Relaxed structures from a DFT study of interstitial F in amorphous In-Ga-Zn oxide (In:Ga:Zn = 3:1:2)

They can include metastable forms and reference structures, such as a clean host or a free molecule. Learned potentials proposed many of the starting structures, and made any amorphous part.

A periodic cell (Ga12In36O96Zn24), relaxed in r2SCAN:
168
Lattice="13.0442 0 0 0 13.0442 0 0 0 13.0442" pbc="T T T"
O 11.826 10.013 0.083
O 8.973 9.606 0.243
O 3.503 0.018 0.339
O 5.989 1.44 0.279
O 9.052 1.702 0.355
Ga 12.325 1.359 0.685
In 2.315 11.316 0.701
O 9.576 4.321 0.834
O 1.207 7.872 0.798
In 7.655 0.229 0.935
O 1.042 1.601 1.026
O 6.187 4.39 1.138
O 8.206 6.816 1.147
In 10.353 11.221 1.092
O 3.64 5.572 1.328
O 11.799 12.778 1.292
Ga 7.975 8.621 1.421
O 6.12 8.901 1.419
In 10.251 6.172 1.581
O 3.552 2.371 1.705
Zn 5.29 6.969 1.658
O 4.316 11.165 1.68
Ga 9.648 2.729 1.771
In 12.849 9.116 1.829
O 11.472 2.45 2.011
In 4.691 0.495 2.087
O 8.738 11.969 2.115
Zn 4.44 4.005 2.259
In 2.208 6.823 2.324
O 1.064 10.898 2.27
O 11.154 7.857 2.484
O 11.903 5.349 2.781
O 6.595 0.422 2.893
In 1.955 1.74 2.95
In 7.316 4.634 2.859
O 3.928 7.897 2.94
O 11.399 10.471 2.852
O 8.46 2.842 3.108
O 8.443 9.004 3.146
In 4.841 9.764 3.069
In 12.575 12.164 3.15
Ga 12.113 3.641 3.288
O 6.114 6.378 3.407
O 0.846 8.056 3.507
O 0.858 3.347 3.623
O 5.684 3.49 3.741
O 8.977 5.7 3.689
Zn 10.275 9.309 3.946
In 7.853 11.643 3.923
O 3.572 0.676 3.959
O 2.781 5.458 3.979
O 0.916 0.331 4.191
In 12.255 6.896 4.151
In 7.733 7.384 4.221
O 3.35 10.377 4.448
O 6.119 10.69 4.377
In 7.155 1.873 4.495
Zn 2.467 12.1 4.529
O 11.307 12.972 4.624
Zn 1.87 9.15 4.795
O 11.209 3.301 4.878
In 4.155 6.888 4.915
Ga 1.652 4.326 5.007
Zn 9.533 4.461 5.146
O 9.254 10.581 5.211
O 8.136 0.153 5.326
O 11.414 8.406 5.347
Zn 4.865 3.93 5.417
In 12.228 1.497 5.574
O 0.293 5.555 5.614
O 8.022 3.454 5.767
O 5.394 8.349 5.812
O 3.007 3.311 5.867
O 2.579 7.803 5.944
O 8.082 7.817 6.119
In 4.808 10.371 6.062
O 1.152 10.504 6.108
In 3.775 1.257 6.201
O 5.667 2.089 6.165
In 10.306 12.134 6.245
O 0.44 2.932 6.387
O 5.053 5.584 6.434
O 3.362 12.262 6.389
Zn 12.57 9.591 6.629
Zn 12.032 4.317 6.697
O 10.421 5.566 6.67
Zn 1.143 6.909 6.835
In 8.233 9.729 6.948
Zn 10.813 7.461 7.027
Zn 7.482 12.674 7.079
O 11.134 0.795 7.298
O 6.315 11.172 7.277
In 6.365 7.22 7.352
Ga 2.281 11.137 7.427
In 6.996 3.18 7.519
O 11.783 11.12 7.554
O 12.735 7.933 7.682
O 9.053 11.517 7.851
O 7.931 1.276 7.979
O 3.708 9.988 8.019
Zn 9.777 2.014 8.081
In 1.655 2.932 8.067
O 9.777 8.676 8.095
O 10.98 3.515 8.247
O 3.223 1.527 8.257
Zn 4.165 5.415 8.254
O 7.968 6.203 8.3
O 2.317 6.481 8.31
Ga 9.651 5.058 8.351
Zn 3.236 8.157 8.585
O 7.094 8.882 8.614
Zn 12.464 12.73 8.591
O 5.713 4.082 8.895
O 8.5 3.719 8.967
O 4.933 7.143 9.046
O 1.537 11.816 8.966
In 10.48 10.418 9.13
O 0.37 1.334 9.171
O 3.015 4.128 9.227
O 0.362 4.164 9.183
In 5.811 10.539 9.277
Ga 8.634 7.702 9.427
O 10.214 6.37 9.604
Zn 0.078 8.214 9.552
Zn 2.145 0.513 9.692
Zn 7.213 5.013 9.874
In 7.704 0.767 9.957
In 4.369 2.786 9.981
In 12.096 2.779 9.973
In 1.609 5.56 10.039
O 7.323 11.834 10.056
O 1.935 8.727 10.165
O 11.411 12.132 10.258
O 11.914 9.45 10.432
O 4.348 11.655 10.409
O 9.555 1.543 10.487
O 5.935 1.521 10.576
O 9.176 9.3 10.563
In 2.529 10.664 10.583
O 12.995 6.643 10.736
O 7.61 6.76 10.829
Zn 5.812 7.577 10.765
Ga 11.342 5.926 11.013
O 3.125 1.416 11.107
O 11.124 4.114 11.24
O 6.106 9.477 11.228
Ga 10.545 0.243 11.426
Zn 12.602 10.965 11.501
O 2.725 6.24 11.63
In 7.959 10.673 11.665
In 4.939 0.114 11.784
O 7.467 4.059 11.756
O 1.252 11.661 11.924
O 11.793 1.506 11.97
In 9.388 3.27 11.95
O 4.553 3.793 11.95
In 10.599 8.717 12.018
Zn 2.046 8.009 12.11
O 9.429 12.165 12.357
O 3.179 9.726 12.519
Ga 4.074 5.477 12.552
O 5.461 6.718 12.611
O 10.725 6.764 12.557
Zn 7.382 5.971 12.657
Ga 6.125 3.198 12.77
O 6.475 11.839 12.813
Zn 2.62 1.744 12.961
In 5.171 10.113 13

A periodic cell (FGa12In36O96Zn24, charge -1), relaxed in r2SCAN:
169
Lattice="13.0442 0 0 0 13.0442 0 0 0 13.0442" pbc="T T T"
O 11.799 10.047 0.086
O 8.96 9.643 0.254
O 5.958 1.558 0.39
O 9.003 1.696 0.36
O 3.484 0.152 0.518
Ga 12.245 1.376 0.669
O 1.15 7.88 0.746
In 2.317 11.352 0.707
O 9.596 4.332 0.795
In 7.595 0.254 0.98
O 0.962 1.584 0.995
O 6.337 4.601 1.048
In 10.323 11.258 1.095
O 8.242 6.868 1.164
O 3.613 5.662 1.284
O 11.748 12.801 1.323
Ga 7.979 8.653 1.437
O 6.129 8.893 1.407
In 10.236 6.176 1.604
Zn 5.304 6.961 1.634
O 4.243 11.019 1.562
O 3.393 2.583 1.735
Ga 9.59 2.76 1.757
In 12.814 9.124 1.812
O 11.41 2.462 1.994
O 8.698 11.985 2.129
In 4.726 0.968 2.151
O 1.011 10.857 2.207
In 2.19 6.902 2.271
O 11.14 7.872 2.519
Zn 4.032 4.225 2.561
O 11.881 5.363 2.79
O 6.567 0.464 2.946
In 1.862 1.704 2.906
In 7.215 4.619 2.913
O 3.926 7.89 2.937
O 11.352 10.496 2.865
In 4.846 9.764 3.024
O 8.356 2.831 3.055
O 8.423 9.039 3.172
In 12.562 12.156 3.157
Ga 12.058 3.64 3.273
O 6.071 6.398 3.451
O 0.843 8.058 3.485
O 0.806 3.344 3.581
O 5.535 3.502 3.681
O 8.918 5.693 3.707
O 2.829 5.342 3.886
O 1.046 0.166 4.04
O 3.603 0.804 3.998
Zn 10.283 9.289 3.959
In 7.87 11.603 3.951
In 12.274 6.891 4.171
In 7.723 7.398 4.229
O 3.37 10.349 4.426
O 6.111 10.682 4.352
Zn 2.583 12.093 4.439
In 7.201 1.849 4.534
O 11.398 13.005 4.727
O 11.042 3.304 4.773
Zn 1.892 9.124 4.793
In 4.208 6.858 4.881
Ga 1.599 4.29 4.981
Zn 9.537 4.529 5.211
O 9.271 10.563 5.238
O 8.166 0.127 5.35
Zn 4.859 3.906 5.449
O 11.426 8.4 5.365
O 0.335 5.581 5.6
In 11.928 1.671 5.735
O 7.96 3.521 5.73
O 2.589 7.703 5.85
O 5.425 8.327 5.818
O 2.962 3.332 5.921
In 4.834 10.343 6.05
O 5.676 2.104 6.138
O 8.11 7.794 6.132
In 3.807 1.22 6.168
O 1.199 10.404 6.162
O 0.383 2.942 6.295
In 10.337 12.102 6.274
O 5.061 5.564 6.445
O 3.413 12.211 6.356
O 10.488 5.543 6.739
Zn 12.589 9.568 6.672
Zn 1.21 6.886 6.887
Zn 12.227 4.481 7.047
Zn 10.823 7.454 7.045
In 8.246 9.706 6.979
Zn 7.521 12.653 7.124
O 6.347 11.139 7.265
O 11.014 0.788 7.416
In 6.382 7.198 7.37
Ga 2.32 11.123 7.426
In 7.001 3.185 7.52
O 11.818 11.125 7.573
O 12.751 7.891 7.687
In 1.738 2.944 7.9
O 9.075 11.491 7.871
O 7.85 1.268 8.028
O 3.755 9.975 8.047
O 9.797 8.67 8.116
O 3.262 1.501 8.208
Zn 4.153 5.421 8.277
O 7.983 6.186 8.33
Zn 9.755 2.01 8.386
O 10.993 3.497 8.374
Ga 9.69 5.038 8.411
O 2.361 6.489 8.377
O 7.105 8.86 8.633
Zn 12.466 12.792 8.606
O 0.359 4.363 8.693
Zn 3.258 8.153 8.72
O 5.714 4.067 8.913
O 1.564 11.853 8.939
O 8.5 3.705 8.956
O 0.422 1.415 9.111
O 4.969 7.131 9.066
In 10.505 10.415 9.147
O 3.008 4.077 9.202
In 5.784 10.519 9.272
Ga 8.644 7.687 9.458
O 10.216 6.39 9.641
Zn 0.074 8.176 9.56
Zn 2.157 0.563 9.65
Zn 7.219 4.995 9.904
In 7.586 0.735 9.998
In 4.363 2.794 10.028
In 12.37 2.97 10.039
O 7.321 11.788 10.018
In 1.58 5.423 10.076
O 1.897 8.784 10.129
O 11.444 12.143 10.253
O 9.458 1.491 10.468
O 11.929 9.446 10.452
O 4.357 11.656 10.47
O 9.174 9.309 10.573
In 2.505 10.71 10.581
O 5.88 1.514 10.697
O 13.002 6.596 10.714
Zn 5.846 7.557 10.779
O 7.637 6.737 10.876
O 3.13 1.376 11.122
Ga 11.336 5.952 11.066
O 11.105 4.145 11.206
O 6.124 9.472 11.221
F 0.972 3.615 11.291
Ga 10.524 0.243 11.385
O 2.772 6.308 11.533
Zn 12.613 10.973 11.523
O 7.492 3.996 11.708
In 7.943 10.692 11.67
In 4.853 0.125 11.899
In 9.421 3.226 11.928
O 1.248 11.729 11.932
O 11.688 1.549 11.971
O 4.562 3.839 11.959
In 10.581 8.744 12.035
Zn 2.026 8.02 12.065
O 9.436 12.153 12.329
O 3.126 9.722 12.45
Ga 4.057 5.527 12.519
O 5.444 6.77 12.597
O 10.762 6.807 12.603
Zn 7.372 5.936 12.728
Ga 6.135 3.29 12.807
O 6.453 11.887 12.81
Zn 2.478 1.81 12.901
In 5.134 10.067 12.95

A periodic cell (FGa12In36O96Zn24, charge -1), relaxed in HSE06:
169
Lattice="13.0442 0 0 0 13.0442 0 0 0 13.0442" pbc="T T T"
O 11.774 10.046 0.094
O 8.954 9.646 0.254
O 5.941 1.571 0.382
O 8.953 1.7 0.405
O 3.483 0.142 0.528
Ga 12.198 1.371 0.71
O 1.171 7.887 0.744
In 2.33 11.325 0.704
O 9.654 4.316 0.791
In 7.559 0.251 1.003
O 0.921 1.578 0.998
O 6.405 4.607 1.024
O 8.29 6.876 1.146
In 10.302 11.257 1.111
O 3.632 5.69 1.278
Ga 7.995 8.648 1.443
O 6.148 8.903 1.412
O 11.716 12.794 1.361
In 10.267 6.173 1.574
Zn 5.316 6.978 1.639
O 4.24 10.989 1.553
O 3.349 2.59 1.733
Ga 9.567 2.766 1.78
In 12.816 9.118 1.791
O 11.379 2.445 2.047
In 4.708 1.028 2.146
O 8.658 11.965 2.136
O 0.995 10.841 2.168
In 2.216 6.936 2.267
O 11.176 7.855 2.491
Zn 3.985 4.238 2.553
O 11.849 5.35 2.825
O 6.531 0.502 2.935
In 1.831 1.701 2.896
In 7.187 4.622 2.921
O 11.346 10.489 2.859
O 3.941 7.905 2.95
In 4.858 9.773 3.025
O 8.338 2.851 3.076
O 8.454 9.004 3.177
In 12.561 12.131 3.156
Ga 12.042 3.632 3.304
O 6.082 6.418 3.454
O 0.852 8.065 3.468
O 0.794 3.338 3.586
O 5.501 3.529 3.656
O 8.887 5.673 3.719
O 2.818 5.366 3.861
O 1.06 0.128 3.983
O 3.585 0.837 3.994
Zn 10.301 9.284 3.967
In 7.884 11.588 3.972
In 12.296 6.899 4.15
In 7.747 7.379 4.228
O 3.395 10.356 4.43
O 6.131 10.661 4.351
Zn 2.609 12.104 4.438
In 7.19 1.844 4.532
O 11.035 3.288 4.805
Zn 1.912 9.131 4.793
O 11.442 12.968 4.775
Ga 1.606 4.315 4.948
In 4.212 6.874 4.89
Zn 9.51 4.509 5.211
O 8.134 0.125 5.334
O 9.277 10.565 5.252
Zn 4.847 3.916 5.437
O 11.447 8.386 5.357
O 0.335 5.573 5.585
O 7.931 3.5 5.732
In 11.895 1.657 5.765
O 2.564 7.674 5.815
O 2.939 3.358 5.907
O 5.38 8.333 5.868
O 5.652 2.114 6.116
O 8.061 7.823 6.125
In 4.852 10.35 6.053
In 3.794 1.231 6.15
O 1.225 10.408 6.175
O 0.363 2.898 6.298
In 10.366 12.067 6.297
O 5.061 5.573 6.434
O 3.436 12.222 6.35
O 10.48 5.549 6.727
Zn 12.622 9.573 6.691
Zn 1.213 6.873 6.894
Zn 12.218 4.463 7.002
Zn 10.851 7.456 7.048
In 8.25 9.701 6.995
Zn 7.543 12.644 7.122
O 6.36 11.13 7.272
O 10.976 0.777 7.428
In 6.377 7.212 7.381
Ga 2.349 11.137 7.43
In 6.979 3.165 7.513
O 11.824 11.117 7.601
O 12.766 7.899 7.694
In 1.743 2.966 7.866
O 9.089 11.471 7.872
O 7.812 1.261 8.04
O 3.774 9.989 8.05
O 9.8 8.667 8.116
O 3.219 1.51 8.161
Zn 4.168 5.424 8.278
O 7.979 6.198 8.325
Zn 9.731 2.021 8.401
O 10.993 3.501 8.354
Ga 9.687 5.048 8.387
O 2.378 6.497 8.378
O 0.381 4.38 8.65
O 7.111 8.864 8.645
Zn 12.428 12.814 8.636
Zn 3.276 8.16 8.734
O 8.503 3.705 8.892
O 5.719 4.047 8.914
O 1.603 11.857 8.947
O 0.392 1.426 9.129
O 4.981 7.133 9.073
O 3.014 4.071 9.196
In 10.509 10.397 9.158
In 5.805 10.533 9.28
Ga 8.646 7.679 9.452
Zn 2.147 0.591 9.625
O 10.212 6.384 9.629
Zn 0.085 8.182 9.575
Zn 7.246 4.969 9.9
In 7.559 0.741 10.003
In 12.375 3.024 9.975
O 7.334 11.796 10.026
In 4.361 2.819 10.061
In 1.596 5.43 10.058
O 1.911 8.8 10.133
O 11.43 12.139 10.278
O 9.428 1.474 10.472
O 11.922 9.44 10.462
O 4.373 11.651 10.485
O 9.177 9.31 10.578
In 2.523 10.719 10.582
O 5.85 1.498 10.685
O 13.004 6.571 10.68
Zn 5.878 7.571 10.78
O 7.648 6.718 10.87
Ga 11.338 5.95 11.047
O 3.123 1.384 11.12
O 11.103 4.142 11.169
O 6.142 9.487 11.229
F 0.953 3.631 11.263
Ga 10.497 0.235 11.395
O 2.777 6.293 11.532
Zn 12.606 10.967 11.542
O 7.55 3.949 11.69
In 7.949 10.701 11.674
In 4.839 0.129 11.905
O 1.259 11.691 11.941
O 11.582 1.568 12.044
In 9.477 3.183 11.96
O 4.613 3.87 11.952
In 10.569 8.749 12.04
Zn 2.061 8.021 12.064
O 9.428 12.144 12.347
O 3.159 9.722 12.439
Ga 4.079 5.543 12.516
O 5.459 6.783 12.598
O 10.787 6.815 12.581
Zn 7.393 5.937 12.726
Ga 6.18 3.293 12.794
O 6.446 11.899 12.809
Zn 2.435 1.765 12.899
In 5.154 10.07 12.952

A periodic cell (Ga12In36O96Zn24), relaxed in HSE06:
168
Lattice="13.0442 0 0 0 13.0442 0 0 0 13.0442" pbc="T T T"
O 11.781 10.029 0.087
O 8.97 9.635 0.249
O 5.958 1.561 0.396
O 8.956 1.685 0.415
O 3.517 0.104 0.56
Ga 12.196 1.354 0.737
O 1.178 7.875 0.733
In 2.345 11.275 0.693
O 9.72 4.279 0.776
In 7.571 0.225 1.001
O 0.917 1.636 0.991
O 6.445 4.608 0.987
O 8.319 6.861 1.124
In 10.314 11.242 1.109
O 3.648 5.686 1.27
Ga 8.02 8.63 1.44
O 6.172 8.873 1.413
O 11.751 12.762 1.355
In 10.29 6.151 1.543
O 4.24 10.917 1.527
Zn 5.321 6.974 1.634
O 3.353 2.582 1.723
Ga 9.579 2.745 1.788
In 12.823 9.105 1.779
O 11.382 2.404 2.099
O 8.675 11.951 2.14
In 4.744 1.062 2.18
O 1.012 10.818 2.169
In 2.229 6.939 2.256
Zn 3.985 4.237 2.541
O 11.187 7.835 2.458
O 11.859 5.327 2.82
In 1.835 1.698 2.898
In 7.19 4.613 2.898
O 3.951 7.901 2.949
O 11.358 10.47 2.855
O 6.56 0.491 2.952
In 4.885 9.762 3.029
O 8.364 2.86 3.094
O 8.469 8.985 3.175
In 12.577 12.103 3.163
Ga 12.056 3.618 3.324
O 6.09 6.402 3.447
O 0.857 8.051 3.456
O 0.806 3.32 3.626
O 5.501 3.507 3.62
O 8.893 5.656 3.697
O 2.836 5.357 3.862
O 1.064 0.127 3.978
O 3.589 0.861 4.002
Zn 10.302 9.282 3.964
In 7.899 11.585 3.976
In 12.29 6.894 4.12
In 7.762 7.359 4.22
O 3.415 10.377 4.421
O 6.148 10.656 4.358
Zn 2.626 12.122 4.433
In 7.224 1.827 4.541
Zn 1.919 9.159 4.748
O 11.457 12.948 4.78
O 11.094 3.307 4.868
In 4.224 6.874 4.882
Ga 1.64 4.32 4.954
Zn 9.506 4.489 5.177
O 11.459 8.38 5.337
O 9.287 10.554 5.256
O 8.164 0.113 5.353
Zn 4.859 3.909 5.404
O 0.34 5.555 5.582
O 7.951 3.472 5.742
In 11.938 1.621 5.771
O 2.575 7.708 5.779
O 2.951 3.367 5.943
O 5.376 8.333 5.87
O 5.653 2.115 6.102
O 8.062 7.815 6.117
O 1.215 10.42 6.143
In 4.851 10.352 6.05
In 3.792 1.246 6.172
In 10.368 12.058 6.303
O 0.376 2.88 6.364
O 5.082 5.558 6.415
O 3.418 12.248 6.353
O 10.459 5.575 6.678
Zn 12.62 9.572 6.66
Zn 1.202 6.918 6.816
Zn 12.171 4.44 6.872
Zn 10.849 7.467 7.026
In 8.252 9.691 6.989
Zn 7.541 12.628 7.131
O 6.354 11.123 7.277
O 11.005 0.759 7.442
In 6.378 7.212 7.366
Ga 2.329 11.146 7.407
In 6.955 3.16 7.503
O 11.823 11.093 7.606
O 12.773 7.896 7.676
In 1.755 2.973 7.912
O 9.088 11.461 7.876
O 7.784 1.251 8.046
O 3.753 10.002 8.024
O 9.8 8.653 8.117
O 3.237 1.526 8.21
O 10.942 3.492 8.199
Zn 9.674 1.993 8.299
Ga 9.632 5.07 8.312
Zn 4.208 5.387 8.264
O 7.967 6.19 8.314
O 2.419 6.48 8.255
Zn 3.297 8.165 8.639
O 7.112 8.855 8.642
Zn 12.471 12.746 8.652
O 0.364 4.319 8.797
O 8.499 3.697 8.861
O 5.705 4.033 8.916
O 1.581 11.855 8.936
O 4.97 7.119 9.052
O 0.388 1.406 9.181
In 10.501 10.388 9.162
O 2.991 4.085 9.268
In 5.821 10.547 9.284
Ga 8.642 7.674 9.447
O 10.207 6.341 9.6
Zn 0.074 8.222 9.55
Zn 2.17 0.559 9.655
In 12.186 2.932 9.783
Zn 7.262 4.937 9.909
In 1.62 5.577 9.934
In 7.58 0.756 10.026
O 7.347 11.808 10.038
In 4.365 2.8 10.072
O 1.933 8.746 10.089
O 11.445 12.125 10.293
O 9.473 1.478 10.442
O 11.921 9.438 10.461
O 4.361 11.659 10.464
O 9.179 9.29 10.579
In 2.534 10.673 10.557
O 5.849 1.476 10.703
O 13.014 6.59 10.659
Zn 5.88 7.565 10.749
O 7.643 6.697 10.858
Ga 11.352 5.93 10.995
O 3.096 1.406 11.151
O 11.212 4.101 11.154
O 6.15 9.48 11.209
Ga 10.505 0.222 11.398
O 2.708 6.207 11.569
Zn 12.615 10.958 11.553
O 7.601 3.898 11.667
In 7.957 10.692 11.676
In 4.857 0.095 11.924
O 4.65 3.861 11.946
O 1.288 11.659 11.927
In 9.54 3.156 11.97
In 10.577 8.726 12.039
O 11.557 1.571 12.079
Zn 2.067 7.992 12.055
O 3.171 9.675 12.401
O 9.426 12.144 12.351
Ga 4.091 5.525 12.505
O 10.797 6.777 12.537
O 5.441 6.793 12.57
Zn 7.392 5.946 12.711
Ga 6.222 3.271 12.776
O 6.451 11.87 12.816
In 5.165 10.011 12.944
Zn 2.497 1.704 12.971

A periodic cell (Ga12In36O96Zn24), relaxed in r2SCAN:
168
Lattice="13.0442 0 0 0 13.0442 0 0 0 13.0442" pbc="T T T"
O 11.809 10.027 0.067
O 8.976 9.629 0.238
O 9.022 1.675 0.35
O 5.982 1.549 0.397
O 3.529 0.106 0.549
Ga 12.255 1.354 0.666
O 1.154 7.86 0.727
In 2.335 11.294 0.682
O 9.649 4.296 0.773
In 7.613 0.225 0.965
O 0.967 1.639 0.973
O 6.371 4.606 1.004
O 8.271 6.846 1.13
In 10.338 11.24 1.079
O 3.628 5.653 1.27
O 11.787 12.768 1.298
Ga 8.006 8.629 1.421
O 6.154 8.849 1.395
O 4.239 10.922 1.517
In 10.259 6.152 1.567
Zn 5.313 6.942 1.621
O 3.403 2.575 1.716
Ga 9.61 2.731 1.751
In 12.821 9.105 1.791
O 11.425 2.422 2.011
O 8.723 11.972 2.122
In 4.772 1.01 2.179
O 1.027 10.828 2.192
In 2.203 6.899 2.253
Zn 4.031 4.223 2.547
O 11.151 7.848 2.483
O 11.899 5.335 2.77
O 11.365 10.476 2.847
In 1.87 1.696 2.895
In 7.223 4.602 2.88
O 3.939 7.875 2.928
O 6.602 0.448 2.951
In 4.878 9.741 3.015
O 8.381 2.827 3.052
In 12.581 12.127 3.147
O 8.439 9.016 3.158
Ga 12.075 3.618 3.273
O 6.085 6.374 3.436
O 0.85 8.038 3.468
O 0.817 3.314 3.617
O 5.538 3.472 3.634
O 8.932 5.669 3.677
O 2.843 5.326 3.885
Zn 10.289 9.278 3.94
In 7.89 11.593 3.942
O 1.058 0.156 4.017
O 3.613 0.827 3.998
In 12.272 6.875 4.136
In 7.743 7.371 4.209
O 6.131 10.674 4.342
O 3.394 10.363 4.401
Zn 2.611 12.106 4.417
In 7.242 1.826 4.533
Zn 1.904 9.146 4.736
O 11.423 12.982 4.722
O 11.085 3.299 4.796
In 4.223 6.848 4.864
Ga 1.626 4.282 4.989
Zn 9.545 4.504 5.171
O 9.286 10.545 5.227
O 11.436 8.385 5.335
O 8.203 0.109 5.356
Zn 4.867 3.89 5.402
O 0.339 5.559 5.595
In 11.967 1.641 5.727
O 7.988 3.487 5.73
O 2.614 7.742 5.814
O 5.431 8.322 5.802
O 2.973 3.33 5.95
In 4.839 10.339 6.031
O 5.681 2.098 6.112
O 8.12 7.778 6.114
O 1.193 10.405 6.122
In 3.807 1.226 6.182
In 10.344 12.088 6.263
O 3.404 12.226 6.344
O 0.39 2.934 6.352
O 5.086 5.539 6.414
Zn 12.588 9.56 6.63
O 10.482 5.552 6.695
Zn 1.204 6.936 6.792
Zn 12.209 4.466 6.976
Zn 10.815 7.457 7.009
In 8.251 9.69 6.96
Zn 7.524 12.631 7.119
In 6.386 7.191 7.341
O 6.348 11.125 7.254
O 11.041 0.767 7.414
Ga 2.309 11.121 7.39
In 6.977 3.177 7.497
O 11.819 11.096 7.564
O 12.758 7.879 7.656
In 1.738 2.927 7.948
O 9.078 11.476 7.86
O 7.821 1.253 8.021
O 3.745 9.979 8.013
O 9.799 8.652 8.107
O 3.276 1.501 8.244
O 10.946 3.475 8.242
Zn 4.188 5.369 8.249
O 2.403 6.455 8.234
Zn 9.698 1.977 8.271
Ga 9.64 5.048 8.337
O 7.971 6.172 8.308
Zn 3.279 8.143 8.603
O 7.106 8.845 8.615
Zn 12.5 12.725 8.604
O 0.325 4.285 8.842
O 8.492 3.69 8.915
O 5.695 4.044 8.904
O 1.553 11.835 8.917
O 4.957 7.106 9.03
O 0.424 1.386 9.147
In 10.498 10.403 9.139
O 2.977 4.076 9.267
In 5.799 10.528 9.26
Ga 8.639 7.678 9.442
Zn 0.06 8.215 9.52
O 10.206 6.344 9.608
Zn 2.182 0.511 9.673
In 12.169 2.851 9.869
Zn 7.226 4.966 9.895
In 1.597 5.569 9.932
In 7.606 0.747 10.008
In 4.365 2.768 10.034
O 7.332 11.798 10.017
O 1.92 8.716 10.067
O 11.454 12.125 10.25
O 9.502 1.498 10.434
O 11.929 9.442 10.439
O 4.345 11.658 10.438
In 2.521 10.65 10.539
O 9.176 9.287 10.562
O 5.881 1.489 10.71
O 13.003 6.614 10.678
Zn 5.844 7.546 10.731
O 7.63 6.716 10.851
Ga 11.348 5.929 11.009
O 3.108 1.382 11.146
O 11.194 4.104 11.192
O 6.132 9.459 11.186
Ga 10.532 0.226 11.376
Zn 12.625 10.963 11.52
O 2.69 6.21 11.565
O 7.527 3.959 11.677
In 7.95 10.678 11.659
In 4.874 0.081 11.908
In 9.463 3.213 11.929
O 4.588 3.824 11.947
O 1.283 11.689 11.902
O 11.7 1.535 11.963
Zn 2.025 7.983 12.045
In 10.588 8.719 12.022
O 9.435 12.148 12.319
O 3.135 9.661 12.394
Ga 4.062 5.505 12.499
O 5.419 6.774 12.553
O 10.775 6.769 12.554
Zn 7.365 5.941 12.701
Ga 6.167 3.27 12.783
O 6.46 11.851 12.81
In 5.144 9.99 12.927
Zn 2.556 1.739 12.966
